Relaxed structures: P-3m1 SnS2(0001) on Pnma PbCl2(100)

10 cells of SnS2(0001) on 3 of PbCl2(100), with [5-4-10] along [011]; the film is strained by +4.8% and +0.9% in the plane and −2.3% along its normal. The learned potential PET-MAD placed the film on the substrate, for up to three pairs of terminations. DFT then relaxed up to 6 Å on each side of the interface, with the rest of the substrate held and the rest of the film rigid, and the same atoms of each slab alone.

The interface (60 Cl, 30 Pb, 80 S and 40 Sn atoms), relaxed in r2SCAN+rVV10:
210
Lattice="4.524 9.0545 0 -9.048 9.0545 0 0 0 57.6" pbc="T T F"
Cl -3.389 4.573 6.801
Cl 1.135 4.573 6.801
Cl -3.389 13.627 6.801
Pb -1.131 3.667 8.153
Pb -5.655 12.722 8.153
Pb -1.131 12.722 8.153
Cl -5.658 5.844 9.665
Cl -1.135 5.844 9.665
Cl -5.659 14.898 9.665
Cl 1.141 2.896 10.133
Cl -3.383 11.95 10.133
Cl 1.141 11.95 10.133
Cl -7.918 8.431 10.826
Cl -3.394 8.431 10.826
Cl 1.13 8.431 10.826
Pb -3.395 5.373 11.632
Pb 1.129 5.373 11.632
Pb -3.395 14.428 11.632
Pb -5.676 9.86 11.902
Pb -1.152 9.86 11.902
Pb 3.372 9.86 11.902
Cl -1.136 3.852 12.613
Cl -5.66 12.906 12.613
Cl -1.136 12.906 12.613
Cl -5.655 7.586 13.522
Cl -1.131 7.586 13.522
Cl 3.393 7.586 13.522
Cl -7.917 10.523 13.849
Cl -3.393 10.523 13.849
Cl 1.131 10.523 13.849
Cl -3.393 5.206 14.762
Cl 1.131 5.206 14.762
Cl -3.393 14.261 14.762
Pb -7.917 8.178 15.486
Pb -3.393 8.178 15.486
Pb 1.131 8.178 15.486
Pb -1.131 3.651 15.669
Pb -5.655 12.705 15.669
Pb -1.131 12.705 15.669
Cl -5.655 9.733 16.393
Cl -1.131 9.733 16.393
Cl 3.393 9.733 16.393
Cl -5.655 5.996 17.306
Cl -1.131 5.996 17.306
Cl -5.655 15.05 17.306
Cl 1.131 3.058 17.633
Cl -3.393 12.113 17.633
Cl 1.131 12.113 17.633
Cl -7.917 8.376 18.546
Cl -3.393 8.376 18.546
Cl 1.131 8.376 18.546
Pb -3.393 5.404 19.27
Pb 1.131 5.404 19.27
Pb -3.393 14.458 19.27
Pb -5.655 9.931 19.452
Pb -1.131 9.931 19.452
Pb 3.393 9.931 19.452
Cl -1.131 3.848 20.176
Cl -5.655 12.903 20.176
Cl -1.131 12.903 20.176
Cl -5.655 7.586 21.089
Cl -1.131 7.586 21.089
Cl 3.393 7.586 21.089
Cl -7.914 10.509 21.459
Cl -3.382 10.506 21.466
Cl 1.137 10.511 21.462
Cl -3.408 5.184 22.338
Cl 1.136 5.195 22.343
Cl -3.383 14.25 22.332
Pb -7.898 8.202 23.05
Pb -3.373 8.197 23.049
Pb 1.158 8.208 23.043
Pb -1.128 3.589 23.242
Pb -1.136 12.632 23.243
Pb -5.644 12.651 23.241
Cl -5.651 9.584 24.137
Cl -1.125 9.579 24.133
Cl 3.406 9.577 24.146
Cl -1.172 5.98 24.902
Cl -5.604 15.023 24.913
Cl -5.668 5.941 24.951
Cl 1.151 3.028 25.078
Cl -3.406 12.044 25.112
Cl 1.149 12.044 25.08
Pb 1.179 5.084 26.733
Pb -3.316 4.984 26.799
Pb -3.298 14.051 26.798
Cl -1.073 12.691 27.748
Cl -1.059 3.714 27.755
Cl -5.709 12.878 27.805
S -0.038 7.044 30.544
S 0.904 3.42 30.565
S -2.801 4.348 30.57
S -3.662 7.937 30.586
S -7.256 8.845 30.586
S 2.678 9.757 30.554
S -0.953 10.638 30.588
S -4.525 11.536 30.608
S -1.881 14.314 30.61
S -5.451 15.203 30.572
Sn 0.274 1.305 31.984
Sn -0.628 4.925 31.96
Sn -4.262 5.833 32.031
Sn 2.085 7.642 31.986
Sn -1.54 8.546 32.006
Sn -5.152 9.452 32.033
Sn 1.162 11.255 31.984
Sn -2.452 12.158 32.03
Sn -6.058 13.067 31.991
Sn -3.351 15.797 32.042
S -1.245 2.82 33.392
S 1.477 5.533 33.406
S -2.119 6.426 33.419
S 0.586 9.136 33.422
S -6.675 10.957 33.434
S -0.339 12.759 33.434
S -4.861 17.311 33.432
S -5.748 7.343 33.464
S -3.037 10.034 33.463
S -3.97 13.674 33.45
S 0.879 3.41 36.391
S -2.74 4.316 36.391
S -0.026 7.032 36.391
S -3.645 7.938 36.391
S -7.264 8.843 36.391
S 2.689 9.748 36.391
S -0.93 10.654 36.391
S -4.55 11.559 36.391
S -1.835 14.276 36.391
S -5.454 15.181 36.391
Sn 0.279 1.293 37.818
Sn -0.626 4.914 37.818
Sn -4.245 5.82 37.818
Sn 2.088 7.631 37.818
Sn -1.531 8.536 37.818
Sn -5.15 9.442 37.818
Sn 1.184 11.253 37.818
Sn -2.435 12.158 37.818
Sn -6.055 13.063 37.818
Sn -3.34 15.78 37.818
S -1.225 2.797 39.245
S 1.489 5.514 39.245
S -2.13 6.419 39.245
S -5.749 7.325 39.245
S 0.585 9.136 39.245
S -3.035 10.041 39.245
S -6.654 10.946 39.245
S -0.32 12.757 39.245
S -3.939 13.663 39.245
S -4.844 17.285 39.245
S 0.879 3.41 42.185
S -2.74 4.316 42.185
S -0.026 7.032 42.185
S -3.645 7.938 42.185
S -7.264 8.843 42.185
S 2.689 9.748 42.185
S -0.93 10.654 42.185
S -4.55 11.559 42.185
S -1.835 14.276 42.185
S -5.454 15.181 42.185
Sn 0.279 1.293 43.611
Sn -0.626 4.914 43.611
Sn -4.245 5.82 43.611
Sn 2.088 7.631 43.611
Sn -1.531 8.536 43.611
Sn -5.15 9.442 43.611
Sn 1.184 11.253 43.611
Sn -2.435 12.158 43.611
Sn -6.055 13.063 43.611
Sn -3.34 15.78 43.611
S -1.225 2.797 45.039
S 1.489 5.514 45.039
S -2.13 6.419 45.039
S -5.749 7.325 45.039
S 0.585 9.136 45.039
S -3.035 10.041 45.039
S -6.654 10.946 45.039
S -0.32 12.757 45.039
S -3.939 13.663 45.039
S -4.844 17.285 45.039
S 0.874 3.417 47.98
S -2.745 4.322 47.98
S -0.031 7.039 47.98
S -3.65 7.944 47.98
S -7.269 8.85 47.98
S 2.683 9.755 47.98
S -0.936 10.661 47.98
S -4.555 11.566 47.98
S -1.84 14.282 47.98
S -5.46 15.188 47.98
Sn 0.276 1.3 49.408
Sn -0.629 4.921 49.408
Sn -4.248 5.827 49.408
Sn 2.085 7.638 49.408
Sn -1.534 8.543 49.408
Sn -5.153 9.449 49.408
Sn 1.18 11.26 49.408
Sn -2.439 12.165 49.408
Sn -6.058 13.07 49.408
Sn -3.344 15.787 49.408
S -1.229 2.804 50.834
S 1.486 5.52 50.834
S -2.134 6.425 50.834
S -5.753 7.331 50.834
S 0.581 9.142 50.834
S -3.038 10.047 50.834
S -6.657 10.953 50.834
S -0.324 12.763 50.834
S -3.943 13.669 50.834
S -4.848 17.291 50.834

The strained slab of P-3m1 SnS2(0001) alone (80 S and 40 Sn atoms), relaxed in r2SCAN+rVV10:
120
Lattice="4.524 9.0545 0 -9.048 9.0545 0 0 0 33.6" pbc="T T F"
S 0.877 3.417 6.681
S -2.742 4.323 6.681
S -0.029 7.04 6.681
S -3.647 7.945 6.681
S -7.266 8.851 6.681
S 2.685 9.757 6.679
S -0.934 10.661 6.681
S -4.553 11.567 6.681
S -1.837 14.283 6.68
S -5.457 15.19 6.681
Sn 0.278 1.303 8.106
Sn -0.626 4.924 8.107
Sn -4.245 5.829 8.107
Sn 2.088 7.642 8.107
Sn -1.531 8.546 8.108
Sn -5.15 9.451 8.108
Sn 1.183 11.263 8.106
Sn -2.436 12.168 8.107
Sn -6.055 13.074 8.107
Sn -3.34 15.789 8.106
S -1.228 2.806 9.534
S 1.487 5.525 9.535
S -2.132 6.427 9.536
S -5.752 7.333 9.535
S 0.582 9.146 9.535
S -3.037 10.05 9.537
S -6.657 10.956 9.535
S -0.322 12.767 9.535
S -3.942 13.672 9.535
S -4.847 17.295 9.534
S 0.873 3.42 12.477
S -2.746 4.326 12.477
S -0.032 7.042 12.477
S -3.651 7.948 12.477
S -7.27 8.853 12.477
S 2.683 9.758 12.477
S -0.936 10.664 12.477
S -4.556 11.569 12.477
S -1.841 14.286 12.477
S -5.46 15.191 12.477
Sn 0.273 1.303 13.904
Sn -0.632 4.924 13.904
Sn -4.251 5.83 13.904
Sn 2.083 7.641 13.904
Sn -1.537 8.546 13.904
Sn -5.156 9.452 13.904
Sn 1.178 11.263 13.904
Sn -2.441 12.168 13.904
Sn -6.061 13.073 13.904
Sn -3.346 15.79 13.904
S -1.231 2.807 15.332
S 1.483 5.524 15.332
S -2.136 6.429 15.332
S -5.755 7.335 15.332
S 0.579 9.146 15.332
S -3.041 10.051 15.332
S -6.66 10.956 15.332
S -0.326 12.767 15.332
S -3.945 13.673 15.332
S -4.85 17.295 15.332
S 0.873 3.42 18.271
S -2.746 4.326 18.271
S -0.032 7.042 18.271
S -3.651 7.948 18.271
S -7.27 8.853 18.271
S 2.683 9.758 18.271
S -0.936 10.664 18.271
S -4.556 11.569 18.271
S -1.841 14.286 18.271
S -5.46 15.191 18.271
Sn 0.273 1.303 19.698
Sn -0.632 4.924 19.698
Sn -4.251 5.83 19.698
Sn 2.083 7.641 19.698
Sn -1.537 8.546 19.698
Sn -5.156 9.452 19.698
Sn 1.178 11.263 19.698
Sn -2.441 12.168 19.698
Sn -6.061 13.073 19.698
Sn -3.346 15.79 19.698
S -1.231 2.807 21.125
S 1.483 5.524 21.125
S -2.136 6.429 21.125
S -5.755 7.335 21.125
S 0.579 9.146 21.125
S -3.041 10.051 21.125
S -6.66 10.956 21.125
S -0.326 12.767 21.125
S -3.945 13.673 21.125
S -4.85 17.295 21.125
S 0.868 3.427 24.066
S -2.751 4.332 24.066
S -0.037 7.049 24.066
S -3.656 7.954 24.066
S -7.275 8.86 24.066
S 2.678 9.765 24.066
S -0.942 10.671 24.066
S -4.561 11.576 24.066
S -1.847 14.292 24.066
S -5.466 15.198 24.066
Sn 0.27 1.31 25.494
Sn -0.635 4.931 25.494
Sn -4.254 5.837 25.494
Sn 2.079 7.648 25.494
Sn -1.54 8.553 25.494
Sn -5.159 9.459 25.494
Sn 1.174 11.27 25.494
Sn -2.445 12.175 25.494
Sn -6.064 13.081 25.494
Sn -3.35 15.797 25.494
S -1.235 2.813 26.921
S 1.48 5.53 26.921
S -2.139 6.435 26.921
S -5.759 7.341 26.921
S 0.575 9.152 26.921
S -3.044 10.057 26.921
S -6.663 10.963 26.921
S -0.33 12.773 26.921
S -3.949 13.679 26.921
S -4.854 17.301 26.921

The interface (60 Cl, 30 Pb, 80 S and 40 Sn atoms), relaxed in r2SCAN+rVV10:
210
Lattice="4.524 9.0545 0 -9.048 9.0545 0 0 0 56" pbc="T T F"
Cl -5.647 5.973 7.111
Cl -1.123 5.973 7.111
Cl -5.647 15.028 7.111
Cl -7.913 8.734 7.958
Cl -3.389 8.734 7.958
Cl 1.135 8.734 7.958
Pb -3.371 5.901 8.777
Pb 1.153 5.901 8.777
Pb -3.371 14.956 8.777
Pb -5.66 10.028 9.233
Pb -1.137 10.028 9.233
Pb 3.387 10.028 9.233
Cl -1.133 3.805 9.754
Cl -5.657 12.86 9.754
Cl -1.133 12.86 9.754
Cl -5.653 7.614 10.715
Cl -1.129 7.614 10.715
Cl 3.395 7.614 10.715
Cl -7.915 10.516 11.131
Cl -3.391 10.516 11.131
Cl 1.133 10.516 11.131
Cl -3.394 5.219 12.008
Cl 1.13 5.219 12.008
Cl -3.394 14.273 12.008
Pb -7.917 8.178 12.72
Pb -3.393 8.178 12.72
Pb 1.131 8.178 12.72
Pb -1.131 3.651 12.903
Pb -5.655 12.705 12.903
Pb -1.131 12.705 12.903
Cl -5.655 9.733 13.627
Cl -1.131 9.733 13.627
Cl 3.393 9.733 13.627
Cl -5.655 5.996 14.54
Cl -1.131 5.996 14.54
Cl -5.655 15.05 14.54
Cl 1.131 3.058 14.867
Cl -3.393 12.113 14.867
Cl 1.131 12.113 14.867
Cl -7.917 8.376 15.78
Cl -3.393 8.376 15.78
Cl 1.131 8.376 15.78
Pb -3.393 5.404 16.504
Pb 1.131 5.404 16.504
Pb -3.393 14.458 16.504
Pb -5.655 9.931 16.686
Pb -1.131 9.931 16.686
Pb 3.393 9.931 16.686
Cl -1.131 3.848 17.41
Cl -5.655 12.903 17.41
Cl -1.131 12.903 17.41
Cl -5.655 7.586 18.323
Cl -1.131 7.586 18.323
Cl 3.393 7.586 18.323
Cl -7.917 10.523 18.65
Cl -3.393 10.523 18.65
Cl 1.131 10.523 18.65
Cl -3.393 5.206 19.563
Cl 1.131 5.206 19.563
Cl -3.393 14.261 19.563
Pb -7.917 8.178 20.287
Pb -3.393 8.178 20.287
Pb 1.131 8.178 20.287
Pb -1.133 3.612 20.373
Pb -5.652 12.665 20.386
Pb -1.137 12.656 20.376
Cl -5.662 9.734 21.177
Cl -1.13 9.733 21.159
Cl 3.403 9.731 21.159
Cl -5.673 5.917 22.043
Cl -1.142 5.928 22.036
Cl -5.632 14.978 22.061
Cl 1.148 3.057 22.426
Cl -3.389 12.105 22.441
Cl 1.121 12.095 22.428
Cl 1.11 8.266 23.339
Cl -7.925 8.285 23.41
Cl -3.382 8.282 23.379
Pb -3.402 5.434 23.928
Pb 1.128 5.431 23.945
Pb -3.388 14.478 23.966
Pb -1.159 1.356 24.249
Pb -5.695 10.424 24.26
Pb -1.151 10.401 24.266
Cl -1.156 4.139 25.177
Cl -5.65 13.211 25.217
Cl -1.112 13.164 25.203
Cl 1.138 10.384 25.892
Cl -3.409 10.517 25.87
Cl -7.972 10.621 25.864
S -1.2 1.421 28.626
S 1.507 4.137 28.625
S -2.143 5.048 28.637
S 0.591 7.747 28.623
S -4.807 15.904 28.622
S -5.732 5.95 28.666
S -3.023 8.628 28.685
S -6.588 9.547 28.675
S -0.36 11.388 28.663
S -3.933 12.294 28.681
Sn -2.727 2.921 30.049
Sn 2.721 8.353 30.037
Sn 0.906 2.018 30.05
Sn -0.001 5.633 30.052
Sn -3.617 6.538 30.114
Sn -7.225 7.449 30.098
Sn -0.911 9.253 30.084
Sn -4.524 10.163 30.119
Sn -1.824 12.887 30.109
Sn -5.429 13.791 30.074
S -0.613 3.522 31.478
S -4.211 4.416 31.519
S 2.119 6.248 31.479
S -1.479 7.13 31.518
S -5.121 8.037 31.55
S -8.752 8.96 31.487
S 1.215 9.854 31.479
S -2.42 10.756 31.535
S -6.057 11.684 31.511
S -3.318 14.406 31.529
S -1.203 1.407 34.462
S 1.511 4.123 34.462
S -2.108 5.028 34.462
S -5.727 5.934 34.462
S 0.606 7.745 34.462
S -3.013 8.65 34.462
S -6.632 9.556 34.462
S -0.298 11.367 34.462
S -3.917 12.272 34.462
S -4.822 15.894 34.462
Sn 0.911 2.005 35.888
Sn -2.708 2.911 35.888
Sn 0.006 5.627 35.888
Sn -3.613 6.532 35.888
Sn -7.232 7.438 35.888
Sn 2.721 8.343 35.888
Sn -0.899 9.249 35.888
Sn -4.518 10.154 35.888
Sn -1.803 12.871 35.888
Sn -5.422 13.776 35.888
S -0.593 3.51 37.316
S -4.212 4.415 37.316
S 2.121 6.226 37.316
S -1.498 7.132 37.316
S -5.117 8.037 37.316
S -8.736 8.943 37.316
S 1.217 9.848 37.316
S -2.402 10.754 37.316
S -6.022 11.659 37.316
S -3.307 14.375 37.316
S -1.203 1.407 40.255
S 1.511 4.123 40.255
S -2.108 5.028 40.255
S -5.727 5.934 40.255
S 0.606 7.745 40.255
S -3.013 8.65 40.255
S -6.632 9.556 40.255
S -0.298 11.367 40.255
S -3.917 12.272 40.255
S -4.822 15.894 40.255
Sn 0.911 2.005 41.682
Sn -2.708 2.911 41.682
Sn 0.006 5.627 41.682
Sn -3.613 6.532 41.682
Sn -7.232 7.438 41.682
Sn 2.721 8.343 41.682
Sn -0.899 9.249 41.682
Sn -4.518 10.154 41.682
Sn -1.803 12.871 41.682
Sn -5.422 13.776 41.682
S -0.593 3.51 43.11
S -4.212 4.415 43.11
S 2.121 6.226 43.11
S -1.498 7.132 43.11
S -5.117 8.037 43.11
S -8.736 8.943 43.11
S 1.217 9.848 43.11
S -2.402 10.754 43.11
S -6.022 11.659 43.11
S -3.307 14.375 43.11
S -1.208 1.413 46.051
S 1.506 4.13 46.051
S -2.113 5.035 46.051
S -5.732 5.94 46.051
S 0.601 7.751 46.051
S -3.018 8.657 46.051
S -6.637 9.562 46.051
S -0.304 11.373 46.051
S -3.923 12.279 46.051
S -4.827 15.9 46.051
Sn 0.908 2.012 47.478
Sn -2.712 2.918 47.478
Sn 0.003 5.634 47.478
Sn -3.616 6.54 47.478
Sn -7.235 7.445 47.478
Sn 2.717 8.35 47.478
Sn -0.902 9.256 47.478
Sn -4.521 10.161 47.478
Sn -1.807 12.878 47.478
Sn -5.426 13.783 47.478
S -0.597 3.516 48.905
S -4.216 4.421 48.905
S 2.118 6.232 48.905
S -1.501 7.138 48.905
S -5.121 8.043 48.905
S -8.74 8.949 48.905
S 1.213 9.854 48.905
S -2.406 10.76 48.905
S -6.025 11.665 48.905
S -3.311 14.382 48.905
